Relaxed structures: Im-3m Na(110) on P42/mnm MoO2(100)

11 cells of Na(110) on 10 of MoO2(100), with [1-1-2] along [02-1]; the film is strained by −0.2% and −2.1% in the plane and +1.0% along its normal. The learned potential PET-MAD placed the film on the substrate, for up to three pairs of terminations. DFT then relaxed up to 6 Å on each side of the interface, with the rest of the substrate held and the rest of the film rigid, and the same atoms of each slab alone.

The interface (Mo50Na44O100), relaxed in r2SCAN+rVV10:
194
Lattice="2.7057 9.8239 0 -13.5285 0 0 0 0 36" pbc="T T F"
O -12.181 0.172 6.543
O -9.476 0.172 6.543
O -6.77 0.172 6.543
O -4.064 0.172 6.543
O -1.359 0.172 6.543
O -9.476 5.083 6.543
O -6.77 5.083 6.543
O -4.064 5.083 6.543
O -1.359 5.083 6.543
O 1.347 5.083 6.543
Mo -10.827 0.019 7.883
Mo -8.121 0.019 7.883
Mo -5.415 0.019 7.883
Mo -2.71 0.019 7.883
Mo -0.004 0.019 7.883
Mo -10.827 4.931 7.883
Mo -8.121 4.931 7.883
Mo -5.415 4.931 7.883
Mo -2.71 4.931 7.883
Mo -0.004 4.931 7.883
O -12.177 3.776 8.755
O -9.471 3.776 8.755
O -6.766 3.776 8.755
O -4.06 3.776 8.755
O -1.354 3.776 8.755
O -9.471 8.688 8.755
O -6.766 8.688 8.755
O -4.06 8.688 8.755
O -1.354 8.688 8.755
O 1.352 8.688 8.755
O -10.822 1.397 9.127
O -8.117 1.397 9.127
O -5.411 1.397 9.127
O -2.705 1.397 9.127
O 0.001 1.397 9.127
O -10.822 6.309 9.127
O -8.117 6.309 9.127
O -5.411 6.309 9.127
O -2.705 6.309 9.127
O 0.001 6.309 9.127
Mo -12.177 2.443 10.3
Mo -9.471 2.443 10.3
Mo -6.765 2.443 10.3
Mo -4.059 2.443 10.3
Mo -1.354 2.443 10.3
Mo -9.471 7.355 10.3
Mo -6.765 7.355 10.3
Mo -4.059 7.355 10.3
Mo -1.354 7.355 10.3
Mo 1.352 7.355 10.3
O -10.824 3.531 11.303
O -8.118 3.531 11.303
O -5.412 3.531 11.303
O -2.707 3.531 11.303
O -0.001 3.531 11.303
O -10.824 8.443 11.303
O -8.118 8.443 11.303
O -5.412 8.443 11.303
O -2.707 8.443 11.303
O -0.001 8.443 11.303
O -12.175 1.068 11.625
O -9.47 1.068 11.625
O -6.764 1.068 11.625
O -4.058 1.068 11.625
O -1.353 1.068 11.625
O -9.47 5.98 11.625
O -6.764 5.98 11.625
O -4.058 5.98 11.625
O -1.353 5.98 11.625
O 1.353 5.98 11.625
Mo -10.823 0 12.716
Mo -8.117 0 12.716
Mo -5.411 0 12.716
Mo -2.706 0 12.716
Mo 0 0 12.716
Mo -10.823 4.912 12.716
Mo -8.117 4.912 12.716
Mo -5.411 4.912 12.716
Mo -2.706 4.912 12.716
Mo 0 4.912 12.716
O -12.187 3.834 13.782
O -9.456 3.832 13.778
O -6.775 3.838 13.786
O -4.053 3.83 13.78
O -1.346 3.837 13.766
O -6.768 8.748 13.786
O -4.047 8.743 13.769
O -1.368 8.747 13.787
O 1.366 8.739 13.78
O -9.474 8.75 13.773
O -8.101 1.333 14.103
O -2.707 1.363 14.103
O -0.013 1.357 14.093
O -10.823 6.247 14.108
O -2.699 6.249 14.111
O -8.128 6.295 14.134
O -5.403 6.295 14.135
O -10.813 1.406 14.151
O -5.424 1.392 14.158
O 0.005 6.322 14.191
Mo -12.26 2.462 15.121
Mo -9.349 2.466 15.145
Mo -4.01 2.47 15.135
Mo -1.346 2.461 15.115
Mo -6.769 7.385 15.13
Mo -3.985 7.383 15.134
Mo -6.856 2.477 15.163
Mo -9.55 7.397 15.15
Mo -1.463 7.393 15.157
Mo 1.472 7.397 15.159
O -10.804 3.47 16.268
O -5.421 3.513 16.266
O -2.7 3.538 16.293
O -8.117 3.578 16.344
O -0.023 3.55 16.291
O -8.144 8.438 16.266
O -5.397 8.42 16.281
O 0.011 8.395 16.272
O -10.811 8.504 16.315
O -2.72 8.493 16.323
O -1.358 1.143 16.637
O -9.449 1.111 16.66
O -4.046 1.147 16.68
O -12.184 1.166 16.655
O -9.49 6.086 16.718
O -6.756 6.071 16.681
O -4.064 6.072 16.688
O -6.79 1.192 16.775
O -1.386 6.09 16.753
O 1.381 6.08 16.759
Mo -10.822 4.845 17.504
Mo -5.402 4.9 17.535
Mo -2.718 4.889 17.546
Mo -0.005 4.874 17.547
Mo -8.109 9.804 17.535
Mo 0.006 9.808 17.517
Mo -5.424 0.007 17.586
Mo 0.002 0.056 17.586
Mo -8.126 4.951 17.582
Mo -5.414 9.765 17.553
O -12.163 4.439 18.926
O -12.129 0.19 19.017
O -1.379 0.234 19.004
O -1.371 4.53 18.971
O -9.544 4.842 19.006
O -6.726 4.93 19.043
O -4.045 4.99 19.038
O -6.787 9.247 18.968
O -1.306 9.598 18.994
O -4.108 9.629 19.053
Na -5.57 7.26 19.673
Na -11.877 2.334 19.898
Na -1.779 2.398 19.858
Na -5.224 3.799 20.547
Na -8.648 8.541 20.484
Na 0.407 8.791 20.539
Na -8.419 0.601 20.667
Na -8.23 4.447 20.735
Na -11.279 5.502 20.663
Na -2.31 5.697 20.663
Na -2.636 9.693 20.78
Na 0.079 0.447 23.365
Na -0.16 3.958 23.426
Na -3.349 1.329 23.497
Na -10.244 3.051 23.5
Na -6.794 2.189 23.578
Na -6.976 5.901 23.575
Na -0.459 7.481 23.623
Na -3.946 8.272 23.592
Na -3.637 4.769 23.737
Na -10.426 6.762 23.668
Na -7.308 9.378 23.716
Na -8.411 0.848 26.475
Na -11.854 1.741 26.475
Na -1.769 2.634 26.475
Na -5.213 3.527 26.475
Na -8.656 4.421 26.475
Na 1.428 5.314 26.475
Na -2.015 6.207 26.475
Na -5.459 7.1 26.475
Na -8.902 7.993 26.475
Na 1.182 8.886 26.475
Na -2.261 9.779 26.475
Na 0.076 0.406 29.46
Na -3.368 1.299 29.46
Na -6.811 2.192 29.46
Na -10.255 3.085 29.46
Na -0.17 3.978 29.46
Na -3.614 4.871 29.46
Na -7.057 5.764 29.46
Na -10.501 6.657 29.46
Na -0.416 7.55 29.46
Na -3.86 8.444 29.46
Na -7.303 9.337 29.46

The strained slab of Im-3m Na(110) alone (Na44), relaxed in r2SCAN+rVV10:
44
Lattice="2.7057 9.8239 0 -13.5285 0 0 0 0 22.4" pbc="T T F"
Na -8.448 0.817 6.721
Na -11.892 1.71 6.721
Na -1.807 2.603 6.721
Na -5.25 3.496 6.721
Na -8.694 4.389 6.721
Na 1.391 5.282 6.721
Na -2.053 6.175 6.721
Na -5.496 7.068 6.721
Na -8.94 7.961 6.721
Na 1.145 8.854 6.721
Na -2.299 9.747 6.721
Na 0.038 0.37 9.709
Na -3.405 1.263 9.709
Na -6.849 2.156 9.709
Na -10.293 3.049 9.709
Na -0.208 3.942 9.709
Na -3.651 4.835 9.709
Na -7.095 5.728 9.709
Na -10.539 6.622 9.709
Na -0.454 7.515 9.709
Na -3.897 8.408 9.709
Na -7.341 9.301 9.709
Na -8.447 0.811 12.694
Na -11.891 1.704 12.694
Na -1.806 2.597 12.694
Na -5.249 3.49 12.694
Na -8.693 4.383 12.694
Na 1.392 5.277 12.694
Na -2.052 6.17 12.694
Na -5.495 7.063 12.694
Na -8.939 7.956 12.694
Na 1.146 8.849 12.694
Na -2.298 9.742 12.694
Na 0.039 0.369 15.679
Na -3.404 1.262 15.679
Na -6.848 2.155 15.679
Na -10.291 3.048 15.679
Na -0.207 3.941 15.679
Na -3.65 4.834 15.679
Na -7.094 5.727 15.679
Na -10.537 6.62 15.679
Na -0.453 7.513 15.679
Na -3.896 8.406 15.679
Na -7.34 9.3 15.679
